Relaxed surfaces of BiTh3Ce8O24 (P2/m)

Miller indices refer to the conventional cell with roughly a = 13.4 Å, b = 7.8 Å, c = 9.5 Å, beta = 90.0°. A slab's termination, or an adsorbate's site, needn't be the most stable one. Unless it was free, the lattice is the bulk crystal's, which may come from another functional.

A (001) slab with H added as an adsorbate (2 Bi, 16 Ce, 1 H, 48 O and 6 Th atoms, net moment 1 μB), relaxed in r2SCAN with the first 24 atoms held:
73
Lattice="7.755 0 0 0 13.437 0 0 0 23.634" pbc="T T F"
O 3.871 4.441 6.609
O 1.935 7.779 6.579
O 5.812 7.782 6.58
O 1.761 1.057 6.681
O 5.997 1.051 6.68
O 7.749 4.492 6.698
O 3.875 11.191 6.675
O 7.753 11.367 6.665
Ce 7.751 2.24 7.421
Ce 3.87 2.286 7.399
Ce 1.937 5.612 7.379
Ce 5.807 5.611 7.38
Ce 3.874 8.912 7.356
Ce 7.751 8.911 7.362
Ce 1.948 12.296 7.389
Ce 5.806 12.296 7.389
O 3.877 0.115 8.076
O 3.873 6.711 8.122
O 1.884 9.995 8.088
O 5.865 9.999 8.09
O 1.991 3.333 8.159
O 5.751 3.332 8.158
O 7.75 6.78 8.157
O 0.001 13.403 8.564
O 7.738 2.35 9.728
O 1.898 5.59 9.695
O 5.845 5.585 9.713
O 3.87 8.999 9.671
O 2.101 12.208 9.655
O 5.668 12.234 9.668
O 3.877 2.231 9.766
O 0.008 8.964 9.752
Th 1.927 3.364 10.535
Bi 3.883 6.686 10.541
Th 1.951 10.07 10.534
Th 5.807 10.077 10.523
Th 3.87 13.413 10.517
Th 5.814 3.376 10.565
Th 7.746 6.721 10.589
Bi 7.739 0.027 10.682
O 1.859 1.049 11.384
O 5.874 1.094 11.428
O 3.851 4.453 11.444
O 0.009 11.292 11.38
O 0.018 4.483 11.459
O 1.908 7.823 11.511
O 5.841 7.881 11.452
O 3.878 11.177 11.477
O 3.863 0.048 12.954
O 1.947 3.288 12.964
O 5.807 3.422 13.018
O 7.665 6.669 13.047
O 1.889 10.089 12.973
O 5.871 10.114 12.975
O 7.749 0 13.064
O 3.973 6.662 13.13
Ce 3.812 4.427 13.721
Ce 1.94 7.849 13.729
Ce 5.819 7.94 13.712
Ce 0.013 11.207 13.748
Ce 3.872 11.228 13.744
Ce 1.944 1.086 13.765
Ce 5.795 1.115 13.781
Ce 0.07 4.404 13.75
O 3.872 2.234 14.529
O 0.005 2.26 14.527
O 1.923 5.513 14.485
O 0.008 8.96 14.506
O 3.876 9.014 14.462
O 1.96 12.326 14.517
O 5.767 12.357 14.515
O 5.847 5.544 14.928
H 5.868 5.561 15.892

A (001) slab with H added as an adsorbate (2 Bi, 16 Ce, 1 H, 48 O and 6 Th atoms, net moment 1 μB), relaxed in r2SCAN with the first 24 atoms held:
73
Lattice="7.755 0 0 0 13.437 0 0 0 23.634" pbc="T T F"
O 3.871 4.441 6.609
O 1.935 7.779 6.579
O 5.812 7.782 6.58
O 1.761 1.057 6.681
O 5.997 1.051 6.68
O 7.749 4.492 6.698
O 3.875 11.191 6.675
O 7.753 11.367 6.665
Ce 7.751 2.24 7.421
Ce 3.87 2.286 7.399
Ce 1.937 5.612 7.379
Ce 5.807 5.611 7.38
Ce 3.874 8.912 7.356
Ce 7.751 8.911 7.362
Ce 1.948 12.296 7.389
Ce 5.806 12.296 7.389
O 3.877 0.115 8.076
O 3.873 6.711 8.122
O 1.884 9.995 8.088
O 5.865 9.999 8.09
O 1.991 3.333 8.159
O 5.751 3.332 8.158
O 7.75 6.78 8.157
O 0.001 13.403 8.564
O 7.751 2.388 9.741
O 1.904 5.597 9.695
O 5.847 5.595 9.694
O 3.877 8.986 9.653
O 2.119 12.199 9.652
O 5.643 12.206 9.657
O 3.874 2.251 9.801
O 0.001 8.953 9.775
Bi 3.871 6.701 10.428
Th 1.951 10.076 10.537
Th 5.806 10.077 10.536
Th 3.876 13.413 10.534
Th 1.928 3.372 10.58
Th 5.821 3.373 10.579
Th 0 6.728 10.594
Bi 7.751 0.026 10.676
O 1.855 1.043 11.383
O 5.896 1.047 11.385
O 0.004 11.312 11.355
O 3.874 4.513 11.512
O 7.754 4.53 11.509
O 1.972 7.838 11.504
O 5.788 7.841 11.503
O 3.88 11.153 11.498
O 3.878 0.048 12.964
O 1.998 3.231 12.975
O 5.76 3.236 12.977
O 0.007 6.872 13.015
O 1.83 10.102 12.97
O 5.938 10.104 12.967
O 0.001 13.432 13.057
O 3.883 6.74 13.428
Ce 1.83 7.973 13.746
Ce 5.945 7.976 13.74
Ce 1.925 1.091 13.791
Ce 5.831 1.093 13.793
Ce 3.878 4.262 13.762
Ce 3.883 11.228 13.774
Ce 0.006 11.27 13.769
Ce 0.001 4.481 13.851
H 3.924 6.68 14.398
O 7.753 2.21 14.546
O 1.834 5.48 14.518
O 5.922 5.493 14.52
O 3.888 9.137 14.496
O 1.952 12.332 14.533
O 5.806 12.331 14.533
O 3.879 2.209 14.61
O 0.009 9.006 14.619

A (001) slab with H added as an adsorbate (2 Bi, 16 Ce, 1 H, 48 O and 6 Th atoms, net moment 1 μB), relaxed in r2SCAN with the first 24 atoms held:
73
Lattice="7.755 0 0 0 13.437 0 0 0 23.634" pbc="T T F"
O 3.871 4.441 6.609
O 1.935 7.779 6.579
O 5.812 7.782 6.58
O 1.761 1.057 6.681
O 5.997 1.051 6.68
O 7.749 4.492 6.698
O 3.875 11.191 6.675
O 7.753 11.367 6.665
Ce 7.751 2.24 7.421
Ce 3.87 2.286 7.399
Ce 1.937 5.612 7.379
Ce 5.807 5.611 7.38
Ce 3.874 8.912 7.356
Ce 7.751 8.911 7.362
Ce 1.948 12.296 7.389
Ce 5.806 12.296 7.389
O 3.877 0.115 8.076
O 3.873 6.711 8.122
O 1.884 9.995 8.088
O 5.865 9.999 8.09
O 1.991 3.333 8.159
O 5.751 3.332 8.158
O 7.75 6.78 8.157
O 0.001 13.403 8.564
O 7.749 2.369 9.746
O 1.881 5.575 9.687
O 5.865 5.574 9.686
O 3.874 9.015 9.667
O 2.12 12.2 9.667
O 5.635 12.206 9.672
O 3.871 2.231 9.784
O 7.752 8.973 9.766
Bi 3.873 6.708 10.499
Th 1.942 10.067 10.545
Th 5.807 10.068 10.545
Th 3.873 13.412 10.53
Th 1.931 3.377 10.562
Th 5.813 3.378 10.561
Th 7.751 6.73 10.572
Bi 7.748 0.051 10.676
O 1.861 1.059 11.403
O 5.883 1.062 11.404
O 1.951 7.83 11.432
O 5.796 7.83 11.431
O 7.754 11.339 11.377
O 3.872 4.466 11.454
O 7.75 4.527 11.503
O 3.875 11.14 11.542
O 3.872 0.056 12.96
O 1.954 3.3 12.977
O 5.791 3.302 12.977
O 7.751 6.852 13.023
O 1.769 10.031 13.001
O 5.982 10.032 13.001
O 7.748 0.034 13.088
O 3.873 6.699 13.052
Ce 3.873 4.452 13.728
Ce 2.001 7.78 13.693
Ce 5.748 7.78 13.693
Ce 7.752 11.293 13.731
Ce 1.953 1.143 13.773
Ce 5.791 1.144 13.774
Ce 7.75 4.458 13.78
Ce 3.875 11.216 13.766
O 3.875 8.988 14.44
O 7.75 2.299 14.543
O 1.916 5.568 14.479
O 5.831 5.57 14.478
O 1.973 12.311 14.502
O 5.769 12.31 14.504
O 3.873 2.23 14.553
O -0.001 8.949 14.93
H 7.751 8.924 15.893

A (001) slab with H added as an adsorbate (2 Bi, 16 Ce, 1 H, 48 O and 6 Th atoms, net moment 1 μB), relaxed in r2SCAN with the first 24 atoms held:
73
Lattice="7.755 0 0 0 13.437 0 0 0 23.634" pbc="T T F"
O 3.871 4.441 6.609
O 1.935 7.779 6.579
O 5.812 7.782 6.58
O 1.761 1.057 6.681
O 5.997 1.051 6.68
O 7.749 4.492 6.698
O 3.875 11.191 6.675
O 7.753 11.367 6.665
Ce 7.751 2.24 7.421
Ce 3.87 2.286 7.399
Ce 1.937 5.612 7.379
Ce 5.807 5.611 7.38
Ce 3.874 8.912 7.356
Ce 7.751 8.911 7.362
Ce 1.948 12.296 7.389
Ce 5.806 12.296 7.389
O 3.877 0.115 8.076
O 3.873 6.711 8.122
O 1.884 9.995 8.088
O 5.865 9.999 8.09
O 1.991 3.333 8.159
O 5.751 3.332 8.158
O 7.75 6.78 8.157
O 0.001 13.403 8.564
O 7.749 2.384 9.735
O 1.882 5.57 9.703
O 5.864 5.57 9.702
O 3.875 9.017 9.665
O 7.752 8.961 9.747
O 2.105 12.21 9.662
O 5.65 12.215 9.666
O 3.872 2.236 9.803
Bi 3.873 6.708 10.519
Th 1.948 10.067 10.531
Th 5.802 10.068 10.531
Th 3.874 13.413 10.533
Th 1.93 3.363 10.575
Th 5.815 3.363 10.574
Th 7.751 6.724 10.575
Bi 7.749 13.428 10.663
O 1.831 1.036 11.389
O 5.915 1.038 11.391
O 7.753 11.277 11.375
O 3.872 4.516 11.451
O 7.75 4.475 11.532
O 1.919 7.848 11.451
O 5.828 7.848 11.451
O 3.875 11.198 11.51
O 3.873 0.176 12.982
O 2.045 3.242 13.01
O 5.701 3.244 13.01
O 7.751 6.743 13.009
O 1.878 10.082 12.968
O 5.872 10.082 12.968
O 3.874 6.751 13.092
O 7.75 13.396 13.055
Ce 3.873 4.583 13.711
Ce 1.925 7.864 13.718
Ce 5.824 7.864 13.718
Ce 1.872 1.056 13.751
Ce 5.874 1.057 13.752
Ce 7.75 4.482 13.781
Ce 7.752 11.149 13.754
Ce 3.875 11.187 13.762
O 7.75 2.202 14.513
O 1.903 5.542 14.482
O 5.844 5.542 14.483
O 7.752 8.978 14.532
O 3.874 9.055 14.485
O 1.968 12.327 14.508
O 5.778 12.326 14.509
O 3.873 2.215 14.948
H 3.875 2.234 15.911

A (001) slab (2 Bi, 16 Ce, 48 O and 6 Th atoms), relaxed in r2SCAN with the first 24 atoms held:
72
Lattice="7.755 0 0 0 13.437 0 0 0 23.634" pbc="T T F"
O 3.871 4.441 6.609
O 1.935 7.779 6.579
O 5.812 7.782 6.58
O 1.761 1.057 6.681
O 5.997 1.051 6.68
O 7.749 4.492 6.698
O 3.875 11.191 6.675
O 7.753 11.367 6.665
Ce 7.751 2.24 7.421
Ce 3.87 2.286 7.399
Ce 1.937 5.612 7.379
Ce 5.807 5.611 7.38
Ce 3.874 8.912 7.356
Ce 7.751 8.911 7.362
Ce 1.948 12.296 7.389
Ce 5.806 12.296 7.389
O 3.877 0.115 8.076
O 3.873 6.711 8.122
O 1.884 9.995 8.088
O 5.865 9.999 8.09
O 1.991 3.333 8.159
O 5.751 3.332 8.158
O 7.75 6.78 8.157
O 0.001 13.403 8.564
O 2.116 12.206 9.613
O 5.643 12.213 9.62
O 7.748 2.324 9.736
O 1.886 5.578 9.688
O 5.86 5.578 9.688
O 3.875 9.015 9.654
O 3.871 2.238 9.797
O 7.752 8.976 9.753
Th 1.953 10.075 10.505
Th 5.797 10.076 10.505
Th 3.873 13.4 10.49
Th 1.931 3.389 10.553
Th 5.812 3.39 10.552
Bi 3.873 6.713 10.56
Th 7.751 6.73 10.567
Bi 7.746 0.063 10.658
O 0 11.443 11.234
O 1.785 0.991 11.283
O 5.957 0.997 11.286
O 1.929 7.853 11.438
O 5.818 7.853 11.439
O 3.872 4.497 11.451
O 7.75 4.499 11.463
O 3.875 11.177 11.464
O 7.748 0.017 12.918
O 3.872 0.106 12.891
O 1.96 3.248 12.93
O 5.784 3.25 12.931
O 1.819 10.126 12.911
O 5.932 10.128 12.91
O 7.751 6.756 12.987
O 3.874 6.749 13.094
Ce 3.873 4.479 13.735
Ce 1.918 7.857 13.7
Ce 5.83 7.857 13.7
Ce 3.875 11.223 13.718
Ce 7.752 11.205 13.736
Ce 1.948 1.127 13.777
Ce 5.796 1.129 13.778
Ce 7.75 4.463 13.76
O 3.875 9.106 14.411
O 7.749 2.211 14.518
O 1.898 5.514 14.451
O 5.849 5.515 14.452
O 7.752 8.978 14.51
O 1.948 12.36 14.476
O 5.794 12.36 14.477
O 3.873 2.22 14.555
